Tetragonal Sr2PH from first principles

Sr2PH was built from Sr2AsH (P4/mmm; itself a randomly generated crystal) by replacing As by P.

Structure relaxed by PBE in the program VASP. Relaxed separately: the machine-learned potential PET-MAD-S 1.6 and PBEsol (GPAW).

Computing times, on virtual CPUs of a shared server
Method | k-points | One run
PBE (VASP) | 7×7×8 | not given
PBEsol (GPAW) | 7×7×8 | 50 s on 2 CPUs
r2SCAN (GPAW) | 7×7×8 | 79 s on 4 CPUs
PET-MAD-S 1.6 | n/a | under 1 s on 1 CPU
One run is the wall time to compute the 4-atom cell from scratch, at fixed geometry with those k-points, plus any analysis of its bands, orbitals and charges, which differs between methods.

A machine-learned potential finds that this structure, once disturbed, distorts and gains at least 38 meV per atom. The density of states is a broadened average over interpolated bands, and can be 20% or more from the value at the Fermi level itself. The formation energy's elemental references include orthorhombic P.

Property | PBE | PET-MAD-S 1.6 | PBEsol
Formation energy (eV/atom) | −0.815 | −0.981 | n/a
Volume per atom (Å³) | 25.19 | 25.00 | 24.14
Bulk modulus (GPa) | 39 | 42 | n/a
Density of states at E_F (states/eV per atom) | 0.05 | n/a | 0.06
Shear modulus (GPa) | 26 | 28 | n/a
Debye temperature from elasticity (K) | 312 | 321 | n/a
Highest phonon at Γ (cm⁻¹) | 832 | 875 | n/a

It has no band gap in PBE, and the states at the Fermi level are mainly P p and Sr d.

At 0 K, PBE finds it unstable, with imaginary vibration at the zone centre (down to 30i cm⁻¹).

The crystal is tetragonal (P4/mmm). Its primitive cell in POSCAR format:
Sr2PH
1.0
5.0173 0 0
0 5.0173 0
0 0 4.0026
H P Sr
1 1 2
Direct
0 0 0
0.5 0.5 0.5
0 0.5 0
0.5 0 0